Relaxed structures: Fm-3m Li2Se(110) on F-43m SiC(110)

1 cell of Li2Se(110) on 2 of SiC(110), with [1-10] along [001]; the film is strained by +3.3% and +3.3% in the plane and −1.3% along its normal. The learned potential PET-MAD placed the film on the substrate, for up to three pairs of terminations. DFT then relaxed up to 6 Å on each side of the interface, with the rest of the substrate held and the rest of the film rigid, and the same atoms of each slab alone.

The interface (24 C, 18 Li, 9 Se and 24 Si atoms), relaxed in r2SCAN+rVV10:
75
Lattice="0 4.3503 0 -6.1523 0 0 0 0 50.4" pbc="T T F"
C -3.079 1.129 7.516
C -0.002 1.129 7.516
Si -4.618 1.952 7.754
Si -1.542 1.952 7.754
Si -3.077 0.003 8.985
Si -0.001 0.003 8.985
C -4.616 3.291 9.023
C -1.54 3.291 9.023
C -3.078 1.085 10.568
C -0.002 1.085 10.568
Si -4.616 2.173 10.594
Si -1.539 2.173 10.594
Si -3.077 0.003 12.108
Si -0.001 0.003 12.108
C -4.616 3.267 12.112
C -1.54 3.267 12.112
C -3.076 1.088 13.647
C 0 1.088 13.647
Si -4.614 2.175 13.647
Si -1.538 2.175 13.647
Si -3.076 0 15.185
Si 0 0 15.185
C -4.614 3.263 15.185
C -1.538 3.263 15.185
C -3.076 1.088 16.723
C 0 1.088 16.723
Si -4.614 2.175 16.723
Si -1.538 2.175 16.723
Si -3.076 0 18.261
Si 0 0 18.261
C -4.614 3.263 18.261
C -1.538 3.263 18.261
C -3.076 1.095 19.795
C 0 1.087 19.807
Si -4.619 2.179 19.803
Si -1.533 2.179 19.803
C -4.617 3.259 21.339
C -1.535 3.259 21.339
Si -3.076 4.341 21.311
Si 0 0.002 21.351
C -3.076 1.114 22.866
C 0 1.106 22.916
Si -4.62 2.179 22.912
Si -1.531 2.179 22.912
Si -3.075 4.137 24.128
C -4.606 3.288 24.395
C -1.545 3.288 24.396
Si -6.152 4.264 24.377
Li -4.652 2.765 26.41
Li -1.496 2.765 26.41
Se -6.15 0.725 26.619
Li -4.53 0.613 28.549
Li -1.615 0.613 28.55
Se -3.073 2.801 28.494
Se -6.148 0.631 30.577
Li -4.63 2.804 30.578
Li -1.513 2.804 30.578
Li -4.604 0.632 32.658
Li -1.54 0.631 32.658
Se -3.071 2.807 32.658
Se -6.148 0.632 34.736
Li -4.616 2.806 34.736
Li -1.528 2.807 34.736
Li -4.604 0.632 36.814
Li -1.54 0.631 36.814
Se -3.071 2.807 36.814
Se -6.15 0.631 38.86
Li -4.629 2.806 38.879
Li -1.518 2.807 38.88
Li -4.619 0.632 40.942
Li -1.541 0.631 40.941
Se -3.077 2.807 40.991
Li -4.836 2.808 42.853
Li -1.327 2.81 42.858
Se -0.004 0.631 42.96

The strained slab of Fm-3m Li2Se(110) alone (18 Li and 9 Se atoms), relaxed in r2SCAN+rVV10:
27
Lattice="0 4.3503 0 -6.1523 0 0 0 0 30.24" pbc="T T F"
Se -6.147 0.649 6.864
Li -4.807 2.825 6.962
Li -1.34 2.826 6.957
Se -3.07 2.825 8.848
Li -4.609 0.649 8.892
Li -1.532 0.649 8.893
Se -6.144 0.649 10.984
Li -4.622 2.824 10.968
Li -1.514 2.825 10.966
Li -4.598 0.649 13.042
Li -1.533 0.649 13.042
Se -3.065 2.824 13.042
Se -6.141 0.649 15.12
Li -4.609 2.824 15.12
Li -1.522 2.825 15.12
Li -4.598 0.649 17.198
Li -1.533 0.649 17.198
Se -3.065 2.824 17.198
Se -6.144 0.649 19.244
Li -4.623 2.824 19.262
Li -1.512 2.825 19.264
Li -4.613 0.65 21.326
Li -1.535 0.649 21.324
Se -3.071 2.824 21.375
Li -4.83 2.825 23.237
Li -1.321 2.828 23.242
Se -6.15 0.649 23.344
